Relaxed crystal structures

In3SbSe2 (I4/mmm), relaxed in r2SCAN+rVV10:
{"group": "I4/mmm", "cell": {"a": 4.192, "c": 17.539}, "sites": [["In", "2a", 0, 0, 0], ["In", "4e", 0, 0, 0.3307], ["Sb", "2b", 0, 0, 0.5], ["Se", "4e", 0, 0, 0.1721]]}

Zr2Sb (I4/mmm), relaxed in r2SCAN+rVV10:
{"group": "I4/mmm", "cell": {"a": 4.12, "c": 15.889}, "sites": [["Zr", "4c", 0, 0.5, 0], ["Zr", "4e", 0, 0, 0.177], ["Sb", "4e", 0, 0, 0.3614]]}

Zr5GeSb3 (P63/mcm), relaxed in r2SCAN+rVV10:
{"group": "P6_3/mcm", "cell": {"a": 8.639, "c": 5.846}, "sites": [["Zr", "4d", "1/3", "2/3", 0], ["Zr", "6g", 0.2645, 0, 0.25], ["Ge", "2b", 0, 0, 0], ["Sb", "6g", 0.6059, 0, 0.25]]}

TiSnSb (Fddd), relaxed in r2SCAN+rVV10:
{"group": "Fddd", "origin": 2, "cell": {"a": 5.454, "b": 9.761, "c": 19.435}, "sites": [["Ti", "16g", 0.125, 0.125, 0.2514], ["Sn", "16f", 0.125, 0.292, 0.125], ["Sb", "16g", 0.125, 0.125, 0.548]]}
